Relaxed point defects in MgGa2SiN4 (I-42m)

Each is one defect in a periodic cell, named by the atoms that it adds and removes. Nearby atoms may have rearranged, and its site needn't be the most stable one. Unless it was free, the lattice is the bulk crystal's, which may come from another functional.

One Si vacancy (Ga20Mg10N40Si9, charge -3, atomic moments summing to 0.7 μB), loosely relaxed in r2SCAN:
79
Lattice="-4.5381 0 8.505 -9.0762 4.5381 0 -6.8072 -6.8072 -4.2525" pbc="T T T"
Mg -15.897 -2.279 -4.171
N -8.105 -5.535 -3.218
N -10.096 -3.526 -3.248
Ga -6.795 -4.568 -2.131
Ga -11.346 -4.543 -2.136
Ga -13.624 -2.266 -2.149
Ga -9.082 -2.281 -2.141
Ga -11.354 -0.024 -2.148
N -14.732 -1.141 -1.2
N -10.36 -5.814 -1.043
N -12.335 -3.277 -1.046
N -7.818 -3.269 -1.038
N -10.342 -1.28 -1.034
N -5.811 -1.276 -1.026
N -12.349 1.243 -1.046
N -7.812 1.238 -1.026
Mg -9.047 -4.589 -0.012
Mg -13.648 -4.494 -0.012
Si -11.353 -2.277 -0.002
Si -6.809 -2.29 -0.003
Mg -13.644 -0.044 0.014
Mg -9.077 -0.022 -0.014
Mg -4.545 -0.009 -0.012
Si -11.357 2.248 -0.014
Si -6.807 2.247 -0.003
N -10.345 -3.282 1.017
N -5.805 -3.271 1.035
N -12.329 -1.266 1.038
N -7.814 -1.276 1.017
N -3.321 -1.293 0.962
N -10.344 1.219 0.961
N -5.805 1.238 1.022
N -7.798 3.232 1.011
N -14.748 -3.375 1.161
N -17.024 -1.14 1.198
Ga -11.35 -4.541 2.148
Ga -13.626 -2.294 2.124
Ga -9.08 -2.284 2.128
Ga -4.525 -2.274 2.121
Ga -18.144 -2.247 2.146
Ga -15.902 -0.025 2.131
Ga -11.339 0.018 2.12
Ga -6.811 -0.012 2.132
Ga -2.256 -0.045 2.129
Ga -9.112 2.294 2.136
N -10.202 3.418 3.082
N -17.167 -3.573 3.233
N -14.583 -0.978 3.241
N -10.076 -0.992 3.227
N -5.539 -1.013 3.236
N -12.593 1.018 3.247
N -8.068 0.989 3.215
N -10.13 -5.542 3.296
N -12.573 -3.533 3.284
N -8.075 -3.484 3.268
Mg -15.877 -2.276 4.164
Si -13.61 -4.542 4.255
Si -9.079 -4.524 4.252
Mg -11.338 -2.255 4.254
Mg -6.798 -2.264 4.274
Si -13.601 0.011 4.254
Si -9.069 0.011 4.254
Si -4.532 0.001 4.257
Mg -11.297 2.323 4.271
N -17.104 -1.009 5.206
N -10.07 -3.49 5.252
N -12.606 -0.999 5.282
N -8.063 -0.99 5.288
N -14.605 1.009 5.29
N -10.073 0.993 5.289
N -5.542 1.009 5.269
N -12.625 3.536 5.297
Ga -9.073 -2.28 6.376
Ga -11.333 -0.002 6.372
Ga -6.8 0.023 6.394
Ga -13.608 2.276 6.394
Ga -9.042 2.309 6.358
N -5.802 -1.268 7.491
N -7.809 1.236 7.522

One interstitial N atom (Ga20Mg10N41Si10, charge +1, atomic moments summing to 1.5 μB), loosely relaxed in r2SCAN:
81
Lattice="-4.5381 0 8.505 -9.0762 4.5381 0 -6.8072 -6.8072 -4.2525" pbc="T T T"
N -10.064 -3.561 -3.259
N -8.068 -5.566 -3.219
Ga -11.32 -4.64 -2.213
Ga -8.996 -2.3 -2.213
Ga -6.819 -4.546 -2.136
Ga -13.637 -2.272 -2.132
Ga -11.368 0.021 -2.13
N -12.314 -3.368 -1.16
N -10.26 -1.3 -1.161
N -10.331 -5.815 -1.02
N -7.807 -3.285 -1.021
N -14.895 -1.275 -1.017
N -5.82 -1.271 -1.023
N -12.361 1.286 -1.017
N -7.831 1.271 -1.033
Si -11.179 -2.44 -0.277
Mg -13.751 0.131 -0.091
Mg -9.054 -4.563 0.001
Mg -13.602 -4.514 -0.005
Si -15.888 -2.259 0.025
Si -6.833 -2.252 0.008
Mg -9.105 -0.001 -0.024
Mg -4.539 -0.029 -0.02
Si -11.365 2.284 0.012
Si -6.82 2.259 -0.009
N -12.308 -1.312 0.379
N -10.352 -3.26 0.99
N -3.286 -1.266 1.046
N -7.844 -1.244 1.014
N -5.817 1.223 0.977
N -10.359 1.268 1.04
N -7.819 3.269 1.017
N -14.871 -3.258 1.057
N -5.842 -3.239 1.07
N -16.881 -1.258 1.056
N -12.633 -0.981 1.567
Ga -11.36 -4.528 2.114
Ga -9.092 -2.235 2.114
Ga -6.827 0.01 2.123
Ga -2.263 -0.02 2.142
Ga -9.067 2.287 2.136
Ga -18.16 -2.24 2.16
Ga -4.564 -2.229 2.16
Ga -15.917 0.024 2.171
Ga -13.829 -2.336 2.382
Ga -11.281 0.23 2.366
N -10.098 -5.508 3.235
N -17.155 -3.526 3.244
N -8.113 -3.496 3.24
N -10.074 -0.974 3.247
N -5.568 -0.971 3.245
N -8.07 1.025 3.239
N -12.608 -3.538 3.252
N -10.077 3.53 3.261
N -14.722 -0.962 3.369
N -12.652 1.122 3.354
Mg -11.342 -6.805 4.248
Mg -11.335 -2.25 4.239
Si -13.603 -4.578 4.257
Si -9.105 -4.508 4.265
Mg -6.822 -2.248 4.261
Si -13.647 0.049 4.317
Si -9.056 0.024 4.276
Si -4.553 0.021 4.265
Mg -15.955 -2.274 4.364
Mg -11.352 2.347 4.362
N -12.587 -0.981 5.244
N -10.105 -3.512 5.29
N -17.199 -0.973 5.307
N -8.072 -0.989 5.289
N -14.648 1.048 5.321
N -10.08 1.016 5.288
N -5.556 1.032 5.279
N -12.638 3.587 5.324
Ga -9.089 -2.246 6.37
Ga -11.349 0.009 6.386
Ga -6.801 0.006 6.382
Ga -13.634 2.301 6.402
Ga -9.085 2.26 6.405
N -5.818 -1.251 7.509
N -7.809 1.253 7.484

One interstitial N atom (Ga20Mg10N41Si10, charge +3), loosely relaxed in r2SCAN:
81
Lattice="-4.5381 0 8.505 -9.0762 4.5381 0 -6.8072 -6.8072 -4.2525" pbc="T T T"
N -8.067 -5.547 -3.204
N -10.079 -3.532 -3.21
Ga -11.123 -0.305 -2.4
Ga -6.822 -4.554 -2.092
Ga -11.35 -4.526 -2.106
Ga -13.616 -2.292 -2.096
Ga -9.027 -2.311 -2.124
N -12.451 1.136 -1.57
N -10.357 -5.778 -0.969
N -12.344 -3.262 -1
N -7.792 -3.278 -0.996
N -14.892 -1.288 -1.016
N -10.314 -1.274 -1.015
N -5.811 -1.245 -1.006
N -7.824 1.267 -0.993
N -12.421 1.192 -0.418
Mg -13.588 -4.535 0.043
Mg -9.074 -4.521 0.046
Si -15.896 -2.281 0.036
Si -11.331 -2.28 0.014
Si -6.818 -2.258 0.024
Mg -9.057 0.001 0.032
Mg -4.544 0.027 0.033
Si -6.805 2.268 0.025
Mg -13.85 -0.235 0.304
Si -11.127 2.5 0.328
N -14.875 -3.275 1.046
N -7.813 3.283 1.041
N -10.34 -3.261 1.054
N -5.803 -3.235 1.066
N -16.883 -1.257 1.051
N -12.307 -1.265 1.064
N -7.805 -1.258 1.05
N -3.272 -1.203 1.123
N -10.286 1.276 1.117
N -5.804 1.272 1.052
Ga -11.346 -4.546 2.131
Ga -18.155 -2.281 2.133
Ga -9.069 -2.256 2.14
Ga -6.791 0.006 2.147
Ga -13.614 -2.325 2.169
Ga -4.553 -2.251 2.202
Ga -15.921 0.002 2.178
Ga -11.327 -0.002 2.188
Ga -2.253 0.094 2.235
Ga -8.988 2.308 2.22
N -10.076 -5.54 3.23
N -17.167 -3.558 3.222
N -12.616 -3.567 3.241
N -14.605 -1.004 3.225
N -12.597 1.011 3.236
N -8.072 -3.518 3.256
N -10.063 -1 3.259
N -5.544 -0.992 3.263
N -8.04 1.012 3.261
N -10.082 3.541 3.259
Si -9.08 -4.542 4.225
Mg -15.873 -2.35 4.182
Mg -11.394 -2.274 4.189
Si -13.576 -0.01 4.235
Mg -11.318 -6.779 4.264
Si -13.622 -4.549 4.281
Mg -6.806 -2.255 4.264
Si -9.076 0.04 4.252
Si -4.547 0.002 4.296
Mg -11.347 2.283 4.28
N -17.16 -1.048 5.248
N -10.11 -3.556 5.269
N -12.596 -1.009 5.279
N -8.071 -0.985 5.286
N -14.596 1.001 5.265
N -10.086 1.008 5.289
N -5.552 0.989 5.324
N -12.627 3.524 5.31
Ga -9.37 -2.053 6.125
Ga -11.38 0.044 6.389
Ga -6.827 0.026 6.421
Ga -13.6 2.259 6.411
Ga -9.082 2.256 6.389
N -5.839 -1.296 7.524
N -7.821 1.264 7.511

One interstitial N atom (Ga20Mg10N41Si10, charge -1), loosely relaxed in r2SCAN:
81
Lattice="-4.5381 0 8.505 -9.0762 4.5381 0 -6.8072 -6.8072 -4.2525" pbc="T T T"
Mg -15.86 -2.268 -4.232
N -10.036 -3.556 -3.278
N -8.073 -5.558 -3.246
Ga -11.282 -4.665 -2.261
Ga -9.019 -2.283 -2.195
Ga -6.833 -4.528 -2.147
Ga -11.372 -0.006 -2.086
Ga -13.6 -2.246 -2.038
N -12.239 -3.431 -1.262
N -10.263 -1.3 -1.112
N -10.312 -5.832 -1.036
N -7.813 -3.27 -1.029
N -14.976 -1.256 -1.044
N -5.821 -1.274 -1.029
N -12.365 1.277 -0.999
N -7.83 1.278 -1.024
Si -11.255 -2.427 -0.225
Mg -9.054 -4.552 -0.014
Mg -13.555 -4.406 0.016
Si -15.912 -2.251 0.026
Si -6.833 -2.253 0.009
Mg -13.685 0.012 -0.005
Mg -9.107 0 -0.009
Mg -4.53 -0.04 -0.043
Si -11.356 2.275 0.017
Si -6.819 2.263 0.011
N -12.6 -1.688 0.352
N -10.307 -3.273 0.988
N -3.289 -1.272 1.038
N -7.833 -1.233 1.022
N -5.806 1.195 0.952
N -10.328 1.293 1.045
N -7.799 3.275 1.047
N -14.924 -3.241 1.075
N -5.854 -3.241 1.054
N -16.904 -1.245 1.061
N -12.689 -0.832 1.519
Ga -11.337 -4.502 2.106
Ga -9.089 -2.234 2.116
Ga -6.814 0.019 2.138
Ga -2.252 -0.027 2.123
Ga -4.558 -2.269 2.153
Ga -18.158 -2.235 2.171
Ga -15.904 0.022 2.178
Ga -9.056 2.289 2.152
Ga -13.73 -2.213 2.268
Ga -11.332 0.156 2.276
N -10.095 -5.508 3.247
N -12.605 -3.525 3.211
N -10.042 -0.953 3.248
N -5.558 -0.98 3.249
N -17.162 -3.521 3.262
N -8.109 -3.494 3.251
N -8.036 1.051 3.272
N -10.094 3.523 3.26
N -14.755 -0.96 3.403
N -12.649 1.123 3.375
Si -13.588 -4.552 4.219
Mg -11.351 -2.218 4.196
Si -9.102 -4.504 4.277
Mg -6.817 -2.256 4.275
Si -13.656 0.048 4.313
Si -9.045 0.035 4.28
Si -4.541 0.021 4.258
Mg -15.95 -2.275 4.379
Mg -11.352 2.325 4.35
N -10.117 -3.492 5.273
N -17.206 -0.964 5.325
N -12.594 -0.978 5.254
N -8.064 -0.987 5.303
N -14.652 1.043 5.347
N -10.073 1.017 5.305
N -5.539 1.044 5.269
N -12.63 3.587 5.328
Ga -9.085 -2.264 6.38
Ga -11.352 0.01 6.386
Ga -6.788 0.022 6.374
Ga -13.634 2.3 6.406
Ga -9.085 2.288 6.407
N -5.815 -1.24 7.512
N -7.808 1.262 7.473

One interstitial N atom (Ga20Mg10N41Si10, charge -3), loosely relaxed in r2SCAN:
81
Lattice="-4.5381 0 8.505 -9.0762 4.5381 0 -6.8072 -6.8072 -4.2525" pbc="T T T"
N -8.034 -5.504 -3.226
N -10.098 -3.564 -3.248
Ga -11.371 -0.021 -2.153
Ga -11.344 -4.585 -2.146
Ga -6.793 -4.513 -2.129
Ga -13.591 -2.263 -2.122
Ga -9.107 -2.315 -2.12
N -12.335 1.326 -1.321
N -12.335 -3.325 -1.061
N -7.775 1.28 -1.074
N -10.336 -5.783 -0.986
N -7.848 -3.292 -1.039
N -14.865 -1.252 -1.022
N -10.368 -1.306 -1.028
N -5.836 -1.28 -1.047
Mg -9.065 0.01 -0.068
Mg -4.562 0.016 -0.056
Mg -9.045 -4.559 0.023
Mg -13.598 -4.535 0.02
Si -15.87 -2.258 0.002
Si -11.345 -2.338 0.007
Si -6.863 -2.272 -0.003
Mg -13.591 0.042 0.008
Si -6.803 2.27 -0.018
Mg -9.112 4.503 0.002
Si -11.495 2.142 0.131
N -14.885 -3.276 1.019
N -10.294 -3.319 1.027
N -6.007 -3.274 1.045
N -12.35 -1.471 1.036
N -16.884 -1.29 1.049
N -7.853 -1.226 0.999
N -3.249 -0.994 0.98
N -10.082 1.325 0.964
N -5.815 1.252 1.002
N -7.756 3.317 1.003
N -12.493 1.125 1.073
Ga -11.346 -4.545 2.128
Ga -18.165 -2.269 2.144
Ga -13.618 -2.283 2.134
Ga -4.449 -2.331 2.102
Ga -9.08 -2.242 2.129
Ga -6.804 -0.021 2.125
Ga -11.392 0.103 2.086
Ga -2.255 0.05 2.12
Ga -9.012 2.295 2.104
Ga -15.9 0.005 2.157
N -10.094 -5.553 3.237
N -17.13 -3.536 3.218
N -12.612 -3.55 3.236
N -10.083 -0.972 3.214
N -5.537 -1.021 3.238
N -8.03 1.031 3.235
N -10.053 3.561 3.225
N -8.096 -3.527 3.257
N -14.601 -1 3.251
N -12.531 1.023 3.577
Si -13.605 -4.553 4.247
Mg -15.877 -2.273 4.244
Mg -11.363 -2.241 4.204
Si -9.065 0.031 4.22
Si -9.098 -4.539 4.253
Mg -6.798 -2.295 4.307
Si -13.59 -0.009 4.331
Si -4.544 -0.004 4.256
Mg -11.303 2.327 4.315
N -10.124 -3.526 5.227
N -17.163 -1.03 5.239
N -8.079 -0.965 5.233
N -12.627 -1.084 5.325
N -14.625 0.959 5.318
N -10.044 1.014 5.282
N -5.546 1.004 5.285
N -12.621 3.562 5.305
Ga -9.102 -2.247 6.299
Ga -11.351 0 6.331
Ga -6.805 -0.044 6.401
Ga -13.66 2.271 6.399
Ga -9.059 2.27 6.371
N -5.838 -1.289 7.502
N -7.8 1.285 7.453

One interstitial N atom (Ga20Mg10N41Si10, charge +2, atomic moments summing to 0.7 μB), loosely relaxed in r2SCAN:
81
Lattice="-4.5381 0 8.505 -9.0762 4.5381 0 -6.8072 -6.8072 -4.2525" pbc="T T T"
N -8.073 -5.566 -3.217
N -10.076 -3.551 -3.247
Ga -11.328 -4.635 -2.197
Ga -8.999 -2.298 -2.2
Ga -6.83 -4.545 -2.141
Ga -13.642 -2.262 -2.143
Ga -11.367 0.027 -2.142
N -12.33 -3.345 -1.124
N -10.276 -1.286 -1.127
N -10.334 -5.81 -1.019
N -7.812 -3.282 -1.019
N -14.895 -1.278 -1.017
N -5.818 -1.268 -1.019
N -12.347 1.286 -1.02
N -7.824 1.274 -1.03
Si -11.156 -2.461 -0.275
Mg -13.792 0.177 -0.15
Mg -9.054 -4.567 0.006
Mg -13.609 -4.533 0.002
Si -15.895 -2.257 0.027
Si -6.837 -2.246 0.008
Mg -9.085 0.007 -0.018
Mg -4.542 -0.022 -0.009
Si -11.359 2.289 0.016
Si -6.82 2.267 -0.006
N -12.333 -1.283 0.379
N -10.36 -3.253 1.001
N -3.285 -1.266 1.045
N -7.841 -1.242 1.02
N -5.819 1.238 0.993
N -10.344 1.272 1.04
N -7.816 3.277 1.021
N -14.878 -3.27 1.052
N -5.843 -3.236 1.064
N -16.883 -1.258 1.057
N -12.656 -0.961 1.499
Ga -11.363 -4.542 2.117
Ga -9.08 -2.238 2.116
Ga -4.567 -2.226 2.147
Ga -6.823 0.009 2.127
Ga -2.266 -0.02 2.144
Ga -9.054 2.302 2.141
Ga -18.165 -2.243 2.155
Ga -15.921 0.029 2.154
Ga -13.881 -2.415 2.413
Ga -11.199 0.277 2.401
N -10.099 -5.51 3.235
N -17.157 -3.526 3.239
N -8.106 -3.5 3.238
N -5.559 -0.976 3.242
N -8.074 1.021 3.237
N -12.611 -3.54 3.254
N -14.691 -0.973 3.325
N -10.072 -0.982 3.251
N -12.638 1.083 3.314
N -10.076 3.533 3.26
Si -13.614 -4.58 4.272
Si -9.105 -4.508 4.261
Mg -11.335 -2.256 4.252
Mg -6.815 -2.247 4.258
Si -13.632 0.03 4.314
Si -9.048 0.023 4.286
Si -4.549 0.018 4.266
Mg -15.963 -2.276 4.353
Mg -11.349 2.351 4.359
N -10.101 -3.515 5.297
N -17.188 -0.972 5.299
N -12.591 -0.989 5.26
N -8.067 -0.992 5.292
N -14.636 1.033 5.301
N -10.086 1.012 5.284
N -5.556 1.023 5.282
N -12.636 3.575 5.317
Ga -9.086 -2.237 6.368
Ga -11.347 0.009 6.394
Ga -6.802 0.006 6.389
Ga -9.101 2.247 6.409
Ga -13.629 2.295 6.4
N -5.816 -1.26 7.501
N -7.813 1.258 7.488
Mg -4.541 0 8.5

One interstitial N atom (Ga20Mg10N41Si10, charge -2, atomic moments summing to 0.8 μB), loosely relaxed in r2SCAN:
81
Lattice="-4.5381 0 8.505 -9.0762 4.5381 0 -6.8072 -6.8072 -4.2525" pbc="T T T"
N -8.041 -5.506 -3.221
N -10.092 -3.552 -3.246
Ga -11.342 -4.574 -2.141
Ga -6.799 -4.512 -2.128
Ga -13.589 -2.263 -2.12
Ga -9.098 -2.286 -2.137
Ga -11.353 -0.016 -2.147
N -12.326 1.306 -1.226
N -12.334 -3.317 -1.053
N -7.785 1.278 -1.06
N -10.336 -5.777 -0.982
N -7.845 -3.273 -1.048
N -14.885 -1.269 -1.029
N -10.358 -1.291 -1.022
N -5.825 -1.278 -1.027
Mg -13.592 -4.538 0.029
Mg -9.047 -4.546 0.017
Si -15.881 -2.269 0.008
Si -11.339 -2.335 0.004
Si -6.865 -2.267 0.001
Mg -9.063 0.018 -0.043
Mg -4.548 0.019 -0.032
Si -6.802 2.272 -0.012
Mg -9.099 4.516 0.015
Mg -13.665 -0.044 0.053
Si -11.42 2.207 0.134
N -14.887 -3.282 1.024
N -10.298 -3.312 1.028
N -6.001 -3.281 1.047
N -12.353 -1.463 1.039
N -16.892 -1.287 1.044
N -7.849 -1.227 1.009
N -3.235 -1.018 1.022
N -12.49 1.124 0.963
N -10.097 1.33 1.012
N -5.811 1.257 1.008
N -7.759 3.311 1.014
Ga -4.499 -2.301 2.042
Ga -11.367 0.049 2.028
Ga -11.339 -4.549 2.131
Ga -18.168 -2.278 2.135
Ga -13.621 -2.302 2.143
Ga -9.078 -2.249 2.13
Ga -6.806 -0.009 2.128
Ga -2.246 0.065 2.148
Ga -8.996 2.301 2.138
Ga -15.921 -0.003 2.16
N -10.087 -5.555 3.24
N -12.605 -3.551 3.241
N -17.136 -3.537 3.219
N -14.612 -1.005 3.238
N -10.082 -0.979 3.212
N -5.537 -1.01 3.224
N -10.061 3.55 3.236
N -8.096 -3.527 3.259
N -8.029 1.023 3.256
N -12.573 1.027 3.389
Si -13.607 -4.55 4.25
Mg -15.884 -2.275 4.245
Mg -11.352 -2.245 4.215
Si -9.069 0.017 4.231
Si -9.094 -4.539 4.259
Mg -6.794 -2.279 4.27
Si -13.598 0.004 4.273
Si -4.542 -0.004 4.252
Mg -11.329 2.295 4.268
N -10.109 -3.526 5.25
N -17.154 -1.018 5.255
N -12.62 -1.036 5.293
N -8.079 -0.988 5.253
N -14.615 0.981 5.292
N -10.067 1.005 5.274
N -5.541 0.994 5.292
N -12.619 3.541 5.29
Ga -9.095 -2.257 6.337
Ga -11.345 -0.002 6.356
Ga -6.804 -0.038 6.402
Ga -13.65 2.275 6.399
Ga -9.072 2.263 6.368
N -5.825 -1.283 7.512
N -7.804 1.28 7.458

One interstitial Mg atom (Ga20Mg11N40Si10, charge +2), relaxed in r2SCAN:
81
Lattice="-4.5381 0 8.505 -9.0762 4.5381 0 -6.8072 -6.8072 -4.2525" pbc="T T T"
Mg -15.875 -2.261 -4.238
N -8.091 -5.557 -3.233
N -10.079 -3.533 -3.224
Ga -13.619 -2.332 -2.152
Ga -6.868 -4.555 -2.146
Ga -11.347 -4.546 -2.13
Ga -9.08 -2.291 -2.106
Ga -11.293 0.006 -2.134
N -14.944 -1.337 -1.089
N -12.284 1.326 -1.087
N -10.346 -5.807 -1.028
N -12.351 -3.279 -1.02
N -7.812 -3.29 -1.008
N -10.333 -1.262 -1.012
N -5.788 -1.272 -1.016
N -7.797 1.26 -1.034
Mg -13.629 0.009 -0.56
Mg -9.111 -4.539 -0.009
Si -15.91 -2.298 -0.013
Si -11.348 -2.271 -0.016
Si -6.8 -2.277 -0.016
Mg -9.036 -0.007 -0.015
Mg -4.531 0.022 -0.016
Si -11.317 2.292 -0.015
Si -6.801 2.259 -0.008
N -14.9 -3.307 1.006
N -10.358 -3.254 1.037
N -5.769 -3.317 0.994
N -16.922 -1.288 1.01
N -7.786 -1.291 1.031
N -12.385 -1.235 0.99
N -3.254 -1.244 1.005
N -10.307 1.277 0.997
N -5.8 1.262 1.021
N -7.811 3.258 1.004
Mg -13.615 -0.009 1.848
Ga -11.321 -4.553 2.136
Ga -13.621 -2.466 2.134
Ga -18.171 -2.293 2.14
Ga -9.069 -2.272 2.121
Ga -4.53 -2.085 2.132
Ga -16.07 -0.019 2.139
Ga -11.156 0.006 2.126
Ga -6.82 0.018 2.116
Ga -2.263 0.004 2.138
Ga -9.064 2.285 2.122
N -10.064 -5.541 3.248
N -17.145 -3.535 3.23
N -14.61 -1.005 3.225
N -5.565 -0.971 3.249
N -12.61 0.987 3.212
N -8.081 1.006 3.213
N -10.104 3.505 3.229
N -12.58 -3.565 3.263
N -8.094 -3.517 3.272
N -10.049 -1.03 3.255
Mg -6.805 2.244 4.233
Si -13.628 -4.555 4.264
Si -9.086 -4.544 4.293
Mg -15.895 -2.282 4.273
Mg -11.331 -2.282 4.28
Mg -6.798 -2.257 4.273
Si -9.054 0.013 4.26
Si -4.536 0.021 4.268
Mg -11.349 2.265 4.271
Si -13.597 -0.009 4.351
N -10.073 -3.545 5.336
N -17.145 -0.998 5.319
N -12.597 -1.025 5.308
N -8.047 -0.976 5.274
N -14.598 1.02 5.287
N -10.087 0.991 5.272
N -5.533 1.021 5.287
N -12.617 3.533 5.273
Ga -9.054 -2.208 6.352
Ga -11.328 -0.001 6.394
Ga -6.787 0.018 6.388
Ga -9.097 2.25 6.381
Ga -13.6 2.291 6.403
N -5.778 -1.238 7.488
N -7.812 1.276 7.471

One interstitial Ga atom (Ga21Mg10N40Si10, charge +3), loosely relaxed in r2SCAN:
81
Lattice="-4.5381 0 8.505 -9.0762 4.5381 0 -6.8072 -6.8072 -4.2525" pbc="T T T"
N -8.088 -5.567 -3.225
N -10.061 -3.525 -3.191
Ga -11.31 -4.55 -2.095
Ga -6.995 -4.511 -2.121
Ga -13.572 -2.462 -2.128
Ga -9.061 -2.256 -2.107
Ga -11.132 -0.011 -2.126
Mg -13.601 0.007 -1.908
N -10.32 -5.793 -0.981
N -12.32 -3.282 -0.974
N -7.819 -3.254 -0.968
N -10.305 -1.257 -0.968
N -5.806 -1.227 -0.982
N -7.805 1.274 -1
N -14.794 -1.184 -0.935
N -12.41 1.204 -0.928
Si -11.33 -2.257 0.026
Si -6.796 -2.246 0.024
Si -6.789 2.266 0.007
Mg -13.604 -4.551 0.052
Mg -9.096 -4.521 0.071
Si -15.86 -2.252 0.064
Mg -9.027 0.016 0.06
Mg -4.528 0.036 0.055
Si -11.333 2.278 0.064
Ga -13.582 0.029 0.438
N -7.83 3.266 1.017
N -14.855 -3.26 1.059
N -5.769 -3.268 1.089
N -10.354 -3.23 1.073
N -7.767 -1.266 1.068
N -3.269 -1.26 1.061
N -16.867 -1.241 1.054
N -12.347 -1.236 1.098
N -10.331 1.265 1.059
N -5.793 1.293 1.06
Ga -11.356 -4.523 2.141
Ga -18.136 -2.283 2.132
Ga -9.063 -2.232 2.138
Ga -13.621 -2.309 2.208
Ga -4.503 -2.199 2.223
Ga -15.898 -0.013 2.189
Ga -11.275 0.035 2.216
Ga -6.783 0.028 2.161
Ga -2.268 0.004 2.172
Ga -9.067 2.278 2.158
N -10.08 -5.545 3.212
N -8.056 -3.502 3.23
N -8.058 1.026 3.245
N -10.023 3.587 3.246
N -17.136 -3.524 3.251
N -12.593 -3.535 3.275
N -14.601 -0.99 3.255
N -10.049 -0.999 3.271
N -5.533 -0.974 3.269
N -12.584 1.022 3.25
Si -9.074 -4.529 4.143
Si -13.624 -4.533 4.269
Mg -15.859 -2.287 4.264
Mg -11.345 -2.244 4.262
Mg -6.79 -2.24 4.268
Si -13.58 0.012 4.265
Si -9.056 0.037 4.269
Si -4.525 0.019 4.294
Mg -11.307 2.303 4.282
N -10.072 -3.526 5.29
N -17.134 -0.991 5.282
N -12.599 -0.992 5.304
N -8.035 -0.963 5.285
N -14.58 1.042 5.273
N -10.067 1.017 5.297
N -5.529 1.014 5.317
N -12.595 3.541 5.297
Ga -9.095 -2.058 6.379
Ga -11.35 0.04 6.392
Ga -6.786 0.025 6.416
Ga -13.585 2.293 6.406
Ga -9.07 2.27 6.405
N -5.833 -1.3 7.492
N -7.808 1.272 7.504
Mg -4.547 -0.008 8.493

One interstitial Ga atom (Ga21Mg10N40Si10, charge +1), loosely relaxed in r2SCAN:
81
Lattice="-4.5381 0 8.505 -9.0762 4.5381 0 -6.8072 -6.8072 -4.2525" pbc="T T T"
N -8.144 -5.624 -3.228
N -10.101 -3.54 -3.238
Ga -6.938 -4.567 -2.229
Ga -11.359 -4.538 -2.115
Ga -13.592 -2.268 -2.093
Ga -9.114 -2.264 -2.143
Ga -11.357 -0.005 -2.103
N -7.834 -3.256 -1.066
N -14.963 -1.282 -1.111
N -12.338 1.357 -1.128
N -10.352 -5.818 -1.033
N -12.328 -3.266 -0.969
N -10.357 -1.271 -0.99
N -5.833 -1.243 -1.046
N -7.803 1.285 -1.043
Mg -14.098 0.485 -0.628
Mg -9.026 -4.601 -0.054
Mg -9.113 0.065 -0.054
Mg -13.589 -4.55 0.005
Si -15.876 -2.273 -0.002
Si -6.941 -2.154 -0.025
Mg -4.562 0.004 0.003
Si -11.366 2.272 -0.004
Si -6.799 2.273 0
Mg -9.058 4.52 0.035
Si -11.25 -2.353 0.07
N -10.202 -3.393 1.018
N -14.868 -3.297 1.021
N -16.881 -1.289 1.032
N -3.302 -1.275 1.016
N -7.92 -1.156 1.003
N -10.337 1.284 1.032
N -5.805 1.269 1.027
N -7.78 3.276 1.038
N -6.029 -3.098 1.061
N -12.008 -1.601 1.442
Ga -13.334 -0.227 1.401
Ga -11.28 -4.573 2.143
Ga -18.156 -2.28 2.133
Ga -9.038 -2.295 2.135
Ga -4.602 -2.204 2.093
Ga -15.964 0.024 2.109
Ga -6.832 0.023 2.119
Ga -9.051 2.3 2.128
Ga -13.595 -2.522 2.23
Ga -2.3 -0.055 2.152
Ga -11.072 -0.008 2.24
N -17.142 -3.536 3.223
N -14.571 -1 3.173
N -5.566 -0.983 3.239
N -12.618 0.963 3.187
N -8.06 1.043 3.23
N -10.087 3.513 3.248
N -10.057 -5.566 3.276
N -12.569 -3.664 3.326
N -8.065 -3.536 3.29
N -9.954 -1.047 3.337
Mg -15.893 -2.267 4.237
Mg -11.334 -2.287 4.231
Si -13.66 -4.604 4.281
Si -9.064 -4.554 4.293
Mg -6.786 -2.266 4.278
Si -13.607 -0.009 4.283
Si -9.004 0.041 4.28
Si -4.546 0.009 4.258
Mg -11.36 2.268 4.251
N -10.069 -3.549 5.347
N -17.127 -1.017 5.299
N -12.607 -1.022 5.263
N -7.99 -0.932 5.281
N -14.604 0.988 5.288
N -10.082 1.007 5.256
N -5.52 1.015 5.3
N -12.616 3.533 5.268
Ga -9.056 -2.126 6.282
Ga -11.357 0.024 6.353
Ga -6.757 0.023 6.423
Ga -13.616 2.287 6.383
Ga -9.099 2.256 6.373
N -5.781 -1.262 7.514
N -7.844 1.252 7.475
